Relaxed structures from a DFT study of the reaction CH3* + H* → CH4(g) (recombinative desorption) at the two atoms of one dimer (Si-CH3 and Ge-H) on otherwise clean Si(001)-2×1

They can include metastable forms and reference structures, such as a clean host or a free molecule. Learned potentials proposed many of the starting structures, and made any amorphous part.

A slab (CGeH36Si111), relaxed in r2SCAN+rVV10 with the first 64 atoms held:
149
Lattice="15.3748 0 0 0 15.3748 0 0 0 25" pbc="T T F"
H 1.922 0.789 6
H 5.766 0.789 6
H 9.609 0.789 6
H 13.453 0.789 6
H 1.922 3.055 6
H 5.766 3.055 6
H 9.609 3.055 6
H 13.453 3.055 6
H 1.922 4.633 6
H 5.766 4.633 6
H 9.609 4.633 6
H 13.453 4.633 6
H 1.922 6.899 6
H 5.766 6.899 6
H 9.609 6.899 6
H 13.453 6.899 6
H 1.922 8.476 6
H 5.766 8.476 6
H 9.609 8.476 6
H 13.453 8.476 6
H 1.922 10.742 6
H 5.766 10.742 6
H 9.609 10.742 6
H 13.453 10.742 6
H 1.922 12.32 6
H 5.766 12.32 6
H 9.609 12.32 6
H 13.453 12.32 6
H 1.922 14.586 6
H 5.766 14.586 6
H 9.609 14.586 6
H 13.453 14.586 6
Si 1.922 1.922 6.968
Si 5.766 1.922 6.968
Si 9.609 1.922 6.968
Si 13.453 1.922 6.968
Si 1.922 5.766 6.968
Si 5.766 5.766 6.968
Si 9.609 5.766 6.968
Si 13.453 5.766 6.968
Si 1.922 9.609 6.968
Si 5.766 9.609 6.968
Si 9.609 9.609 6.968
Si 13.453 9.609 6.968
Si 1.922 13.453 6.968
Si 5.766 13.453 6.968
Si 9.609 13.453 6.968
Si 13.453 13.453 6.968
Si 0 1.922 8.327
Si 3.844 1.922 8.327
Si 7.687 1.922 8.327
Si 11.531 1.922 8.327
Si 0 5.766 8.327
Si 3.844 5.766 8.327
Si 7.687 5.766 8.327
Si 11.531 5.766 8.327
Si 0 9.609 8.327
Si 3.844 9.609 8.327
Si 7.687 9.609 8.327
Si 11.531 9.609 8.327
Si 0 13.453 8.327
Si 3.844 13.453 8.327
Si 7.687 13.453 8.327
Si 11.531 13.453 8.327
Si 3.86 0 9.686
Si 7.623 0 9.681
Si 11.546 0 9.687
Si 15.311 0 9.682
Si 3.904 3.842 9.678
Si 7.673 3.842 9.685
Si 11.588 3.844 9.689
Si 15.354 3.843 9.685
Si 3.861 7.687 9.684
Si 7.631 7.687 9.68
Si 11.559 7.687 9.68
Si 15.311 7.687 9.683
Si 3.904 11.533 9.678
Si 7.674 11.532 9.685
Si 11.588 11.53 9.689
Si 15.354 11.532 9.685
Si 1.89 0 10.941
Si 9.574 0 10.941
Si 1.951 3.842 10.938
Si 1.891 7.687 10.94
Si 9.591 7.687 10.93
Si 1.951 11.532 10.938
Si 9.633 3.85 10.958
Si 9.633 11.525 10.958
Si 5.738 0 11.142
Si 13.426 0 11.142
Si 5.791 3.837 11.13
Si 13.479 3.844 11.145
Si 5.743 7.687 11.134
Si 13.429 7.687 11.147
Si 5.791 11.538 11.13
Si 13.479 11.531 11.145
Si 1.925 1.923 12.267
Si 9.608 1.919 12.275
Si 1.924 5.764 12.266
Si 9.645 5.78 12.265
Si 1.924 9.611 12.265
Si 9.645 9.595 12.265
Si 1.925 13.452 12.267
Si 9.608 13.457 12.276
Si 5.769 1.923 12.55
Si 5.759 5.758 12.53
Si 5.758 9.616 12.531
Si 5.769 13.452 12.549
Si 13.457 1.919 12.553
Si 13.449 5.761 12.556
Si 13.449 9.613 12.556
Si 13.457 13.456 12.553
Si 0.113 1.813 13.806
Si 7.791 1.804 13.814
Si 3.742 2.032 13.801
Si 11.428 2.013 13.808
Si 3.741 5.654 13.798
Si 11.416 5.694 13.799
Si 7.796 5.813 13.758
Si 0.108 5.87 13.798
Si 0.108 9.503 13.799
Si 7.796 9.561 13.758
Si 3.74 9.722 13.798
Si 11.416 9.682 13.798
Si 3.742 13.343 13.801
Si 11.429 13.363 13.809
Si 0.112 13.559 13.806
Si 7.79 13.571 13.814
Si 2.868 0 14.537
Si 10.524 0.001 14.547
Si 0.997 3.844 14.538
Si 8.719 3.813 14.529
Si 2.862 7.688 14.527
Si 0.997 11.529 14.538
Si 8.718 11.561 14.529
Ge 10.871 7.688 15.013
Si 8.427 7.687 15.052
Si 10.929 3.85 15.227
Si 10.928 11.525 15.225
Si 0.646 -0.001 15.261
Si 8.298 0 15.283
Si 3.223 3.844 15.265
Si 0.64 7.686 15.25
Si 3.223 11.532 15.265
H 11.388 7.688 16.461
H 6.606 7.687 16.749
C 7.697 7.687 16.786
H 8.025 6.801 17.334
H 8.025 8.572 17.334

A slab (CGeH36Si111), relaxed in r2SCAN+rVV10 with the first 64 atoms held:
149
Lattice="15.3748 0 0 0 15.3748 0 0 0 25" pbc="T T F"
H 1.922 0.789 6
H 5.766 0.789 6
H 9.609 0.789 6
H 13.453 0.789 6
H 1.922 3.055 6
H 5.766 3.055 6
H 9.609 3.055 6
H 13.453 3.055 6
H 1.922 4.633 6
H 5.766 4.633 6
H 9.609 4.633 6
H 13.453 4.633 6
H 1.922 6.899 6
H 5.766 6.899 6
H 9.609 6.899 6
H 13.453 6.899 6
H 1.922 8.476 6
H 5.766 8.476 6
H 9.609 8.476 6
H 13.453 8.476 6
H 1.922 10.742 6
H 5.766 10.742 6
H 9.609 10.742 6
H 13.453 10.742 6
H 1.922 12.32 6
H 5.766 12.32 6
H 9.609 12.32 6
H 13.453 12.32 6
H 1.922 14.586 6
H 5.766 14.586 6
H 9.609 14.586 6
H 13.453 14.586 6
Si 1.922 1.922 6.968
Si 5.766 1.922 6.968
Si 9.609 1.922 6.968
Si 13.453 1.922 6.968
Si 1.922 5.766 6.968
Si 5.766 5.766 6.968
Si 9.609 5.766 6.968
Si 13.453 5.766 6.968
Si 1.922 9.609 6.968
Si 5.766 9.609 6.968
Si 9.609 9.609 6.968
Si 13.453 9.609 6.968
Si 1.922 13.453 6.968
Si 5.766 13.453 6.968
Si 9.609 13.453 6.968
Si 13.453 13.453 6.968
Si 0 1.922 8.327
Si 3.844 1.922 8.327
Si 7.687 1.922 8.327
Si 11.531 1.922 8.327
Si 0 5.766 8.327
Si 3.844 5.766 8.327
Si 7.687 5.766 8.327
Si 11.531 5.766 8.327
Si 0 9.609 8.327
Si 3.844 9.609 8.327
Si 7.687 9.609 8.327
Si 11.531 9.609 8.327
Si 0 13.453 8.327
Si 3.844 13.453 8.327
Si 7.687 13.453 8.327
Si 11.531 13.453 8.327
Si 3.909 0 9.681
Si 7.674 0 9.685
Si 11.596 0 9.682
Si 15.358 0 9.687
Si 3.863 3.843 9.685
Si 7.631 3.844 9.687
Si 11.544 3.842 9.688
Si 15.314 3.842 9.679
Si 3.908 7.687 9.681
Si 7.662 7.687 9.679
Si 11.59 7.687 9.678
Si 15.358 7.687 9.685
Si 3.863 11.532 9.685
Si 7.631 11.531 9.687
Si 11.544 11.532 9.687
Si 15.313 11.533 9.679
Si 1.954 0 10.94
Si 9.644 0 10.942
Si 1.892 3.843 10.938
Si 1.953 7.687 10.94
Si 9.632 7.687 10.927
Si 1.892 11.532 10.938
Si 9.583 3.849 10.959
Si 9.583 11.525 10.959
Si 5.795 0 11.14
Si 13.48 0 11.145
Si 5.74 3.845 11.142
Si 13.427 3.836 11.134
Si 5.789 7.688 11.142
Si 13.476 7.688 11.136
Si 5.739 11.529 11.142
Si 13.427 11.54 11.134
Si 1.922 1.922 12.267
Si 9.61 1.918 12.278
Si 1.923 5.764 12.265
Si 9.578 5.782 12.263
Si 1.923 9.61 12.266
Si 9.579 9.593 12.264
Si 1.922 13.452 12.266
Si 9.61 13.457 12.277
Si 5.764 1.921 12.548
Si 13.465 5.759 12.534
Si 5.775 9.612 12.55
Si 13.464 9.616 12.534
Si 5.764 13.454 12.548
Si 13.449 1.921 12.556
Si 5.774 5.763 12.55
Si 13.449 13.454 12.557
Si 3.737 1.817 13.803
Si 11.424 1.796 13.821
Si 0.107 2.028 13.803
Si 7.787 2.02 13.808
Si 0.109 5.653 13.801
Si 7.805 5.726 13.797
Si 11.425 5.789 13.755
Si 3.742 5.872 13.796
Si 3.742 9.505 13.795
Si 7.805 9.649 13.797
Si 11.424 9.587 13.756
Si 0.108 9.72 13.801
Si 0.107 13.345 13.803
Si 7.788 13.355 13.807
Si 3.737 13.561 13.802
Si 11.423 13.579 13.82
Si 0.994 -0.001 14.535
Si 2.855 3.847 14.537
Si 10.496 3.802 14.534
Si 0.988 7.687 14.532
Si 2.855 11.53 14.536
Si 10.495 11.574 14.535
Si 8.677 0 14.552
Si 8.279 7.687 15.025
Ge 10.728 7.688 15.05
Si 8.284 3.864 15.22
Si 8.283 11.511 15.22
Si 3.217 0.001 15.261
Si 10.903 0 15.291
Si 0.63 3.842 15.264
Si 3.213 7.689 15.25
Si 0.63 11.532 15.264
H 11.347 7.688 16.456
H 6.496 7.69 16.739
C 7.589 7.687 16.774
H 7.911 6.798 17.318
H 7.916 8.574 17.32

A slab (GeH32Si111), relaxed in r2SCAN+rVV10 with the first 64 atoms held:
144
Lattice="15.3748 0 0 0 15.3748 0 0 0 25" pbc="T T F"
H 1.922 0.789 6
H 5.766 0.789 6
H 9.609 0.789 6
H 13.453 0.789 6
H 1.922 3.055 6
H 5.766 3.055 6
H 9.609 3.055 6
H 13.453 3.055 6
H 1.922 4.633 6
H 5.766 4.633 6
H 9.609 4.633 6
H 13.453 4.633 6
H 1.922 6.899 6
H 5.766 6.899 6
H 9.609 6.899 6
H 13.453 6.899 6
H 1.922 8.476 6
H 5.766 8.476 6
H 9.609 8.476 6
H 13.453 8.476 6
H 1.922 10.742 6
H 5.766 10.742 6
H 9.609 10.742 6
H 13.453 10.742 6
H 1.922 12.32 6
H 5.766 12.32 6
H 9.609 12.32 6
H 13.453 12.32 6
H 1.922 14.586 6
H 5.766 14.586 6
H 9.609 14.586 6
H 13.453 14.586 6
Si 1.922 1.922 6.968
Si 5.766 1.922 6.968
Si 9.609 1.922 6.968
Si 13.453 1.922 6.968
Si 1.922 5.766 6.968
Si 5.766 5.766 6.968
Si 9.609 5.766 6.968
Si 13.453 5.766 6.968
Si 1.922 9.609 6.968
Si 5.766 9.609 6.968
Si 9.609 9.609 6.968
Si 13.453 9.609 6.968
Si 1.922 13.453 6.968
Si 5.766 13.453 6.968
Si 9.609 13.453 6.968
Si 13.453 13.453 6.968
Si 0 1.922 8.327
Si 3.844 1.922 8.327
Si 7.687 1.922 8.327
Si 11.531 1.922 8.327
Si 0 5.766 8.327
Si 3.844 5.766 8.327
Si 7.687 5.766 8.327
Si 11.531 5.766 8.327
Si 0 9.609 8.327
Si 3.844 9.609 8.327
Si 7.687 9.609 8.327
Si 11.531 9.609 8.327
Si 0 13.453 8.327
Si 3.844 13.453 8.327
Si 7.687 13.453 8.327
Si 11.531 13.453 8.327
Si 3.908 0 9.681
Si 7.673 0 9.684
Si 11.598 0 9.681
Si 15.359 0 9.686
Si 3.858 3.843 9.683
Si 7.626 3.845 9.684
Si 11.546 3.845 9.689
Si 15.31 3.843 9.681
Si 3.905 7.687 9.68
Si 7.672 7.687 9.684
Si 11.598 7.687 9.681
Si 15.357 7.687 9.685
Si 3.858 11.532 9.683
Si 7.626 11.53 9.684
Si 11.546 11.53 9.689
Si 15.31 11.532 9.681
Si 1.954 0 10.94
Si 9.644 0 10.937
Si 1.889 3.843 10.939
Si 1.952 7.688 10.939
Si 9.643 7.687 10.937
Si 1.889 11.532 10.939
Si 9.577 3.852 10.952
Si 9.577 11.523 10.953
Si 5.795 0 11.139
Si 13.483 0 11.144
Si 5.735 3.843 11.137
Si 13.426 3.841 11.141
Si 5.791 7.687 11.136
Si 13.482 7.688 11.144
Si 5.735 11.532 11.137
Si 13.426 11.533 11.141
Si 1.924 1.922 12.267
Si 9.611 1.92 12.269
Si 1.922 5.766 12.265
Si 9.615 5.779 12.28
Si 1.922 9.61 12.266
Si 9.615 9.595 12.281
Si 1.924 13.453 12.267
Si 9.611 13.454 12.268
Si 5.765 1.922 12.545
Si 5.759 5.766 12.541
Si 13.453 5.761 12.549
Si 5.759 9.609 12.54
Si 13.453 9.613 12.548
Si 5.765 13.453 12.546
Si 13.454 1.921 12.553
Si 13.454 13.454 12.554
Si 3.74 1.816 13.802
Si 11.426 1.811 13.807
Si 0.109 2.026 13.804
Si 7.791 2.028 13.8
Si 0.107 5.656 13.801
Si 7.78 5.67 13.799
Si 3.736 5.874 13.8
Si 11.435 5.87 13.812
Si 3.737 9.502 13.8
Si 11.436 9.507 13.812
Si 0.107 9.717 13.801
Si 7.78 9.703 13.799
Si 0.109 13.346 13.804
Si 7.792 13.346 13.799
Si 3.74 13.56 13.802
Si 11.425 13.565 13.807
Si 1.002 -0.001 14.535
Si 8.671 0 14.543
Si 2.857 3.844 14.538
Si 10.538 3.845 14.519
Si 0.992 7.687 14.534
Si 2.858 11.532 14.538
Si 10.538 11.532 14.519
Si 8.651 7.687 14.563
Si 8.315 3.849 15.247
Si 8.315 11.525 15.247
Si 3.225 0 15.262
Si 10.896 0.001 15.266
Si 0.633 3.843 15.26
Si 3.215 7.688 15.259
Si 0.634 11.53 15.261
Ge 10.948 7.688 15.411

A slab (GeH32Si111), relaxed in r2SCAN+rVV10 with the first 64 atoms held:
144
Lattice="15.3748 0 0 0 15.3748 0 0 0 25" pbc="T T F"
H 1.922 0.789 6
H 5.766 0.789 6
H 9.609 0.789 6
H 13.453 0.789 6
H 1.922 3.055 6
H 5.766 3.055 6
H 9.609 3.055 6
H 13.453 3.055 6
H 1.922 4.633 6
H 5.766 4.633 6
H 9.609 4.633 6
H 13.453 4.633 6
H 1.922 6.899 6
H 5.766 6.899 6
H 9.609 6.899 6
H 13.453 6.899 6
H 1.922 8.476 6
H 5.766 8.476 6
H 9.609 8.476 6
H 13.453 8.476 6
H 1.922 10.742 6
H 5.766 10.742 6
H 9.609 10.742 6
H 13.453 10.742 6
H 1.922 12.32 6
H 5.766 12.32 6
H 9.609 12.32 6
H 13.453 12.32 6
H 1.922 14.586 6
H 5.766 14.586 6
H 9.609 14.586 6
H 13.453 14.586 6
Si 1.922 1.922 6.968
Si 5.766 1.922 6.968
Si 9.609 1.922 6.968
Si 13.453 1.922 6.968
Si 1.922 5.766 6.968
Si 5.766 5.766 6.968
Si 9.609 5.766 6.968
Si 13.453 5.766 6.968
Si 1.922 9.609 6.968
Si 5.766 9.609 6.968
Si 9.609 9.609 6.968
Si 13.453 9.609 6.968
Si 1.922 13.453 6.968
Si 5.766 13.453 6.968
Si 9.609 13.453 6.968
Si 13.453 13.453 6.968
Si 0 1.922 8.327
Si 3.844 1.922 8.327
Si 7.687 1.922 8.327
Si 11.531 1.922 8.327
Si 0 5.766 8.327
Si 3.844 5.766 8.327
Si 7.687 5.766 8.327
Si 11.531 5.766 8.327
Si 0 9.609 8.327
Si 3.844 9.609 8.327
Si 7.687 9.609 8.327
Si 11.531 9.609 8.327
Si 0 13.453 8.327
Si 3.844 13.453 8.327
Si 7.687 13.453 8.327
Si 11.531 13.453 8.327
Si 3.859 0 9.685
Si 7.622 0 9.681
Si 11.547 0 9.685
Si 15.31 0 9.681
Si 3.909 3.844 9.681
Si 7.671 3.844 9.685
Si 11.595 3.844 9.683
Si 15.36 3.843 9.684
Si 3.86 7.687 9.685
Si 7.624 7.687 9.684
Si 11.546 7.687 9.686
Si 15.309 7.687 9.683
Si 3.909 11.532 9.681
Si 7.672 11.531 9.686
Si 11.595 11.53 9.683
Si 15.36 11.532 9.684
Si 1.889 0.002 10.94
Si 1.955 3.846 10.939
Si 9.64 3.845 10.943
Si 1.889 7.689 10.94
Si 9.578 7.685 10.944
Si 1.955 11.533 10.939
Si 9.64 11.528 10.943
Si 9.577 15.373 10.938
Si 5.736 0 11.141
Si 13.425 -0.001 11.14
Si 5.793 3.843 11.14
Si 13.484 3.842 11.139
Si 5.737 7.687 11.143
Si 13.422 7.687 11.145
Si 5.794 11.532 11.14
Si 13.484 11.533 11.139
Si 1.922 1.924 12.266
Si 9.608 1.919 12.264
Si 1.922 5.767 12.268
Si 9.606 5.765 12.276
Si 1.923 9.611 12.266
Si 9.607 9.607 12.273
Si 1.922 13.455 12.268
Si 9.608 13.453 12.267
Si 5.765 1.922 12.549
Si 13.455 1.92 12.549
Si 5.765 5.764 12.549
Si 13.456 5.761 12.55
Si 5.765 9.612 12.549
Si 13.456 9.613 12.549
Si 5.765 13.453 12.55
Si 13.455 13.453 12.549
Si 0.107 1.813 13.803
Si 7.794 1.817 13.799
Si 3.737 2.029 13.801
Si 11.425 2.022 13.797
Si 11.429 5.625 13.795
Si 3.738 5.657 13.803
Si 0.107 5.87 13.803
Si 7.786 5.88 13.813
Si 0.108 9.502 13.802
Si 7.788 9.499 13.808
Si 3.737 9.716 13.801
Si 11.428 9.748 13.793
Si 3.739 13.344 13.804
Si 11.427 13.351 13.8
Si 0.107 13.56 13.803
Si 7.793 13.561 13.803
Si 10.535 -0.001 14.53
Si 0.993 3.841 14.537
Si 8.677 3.849 14.533
Si 2.853 7.686 14.535
Si 0.994 11.531 14.536
Si 8.678 11.531 14.532
Si 2.852 15.373 14.534
Ge 10.56 7.686 14.619
Si 0.629 -0.001 15.263
Si 8.314 0.003 15.262
Si 3.218 3.842 15.263
Si 10.901 3.828 15.258
Si 0.628 7.687 15.26
Si 8.25 7.69 15.3
Si 3.217 11.529 15.264
Si 10.902 11.544 15.259
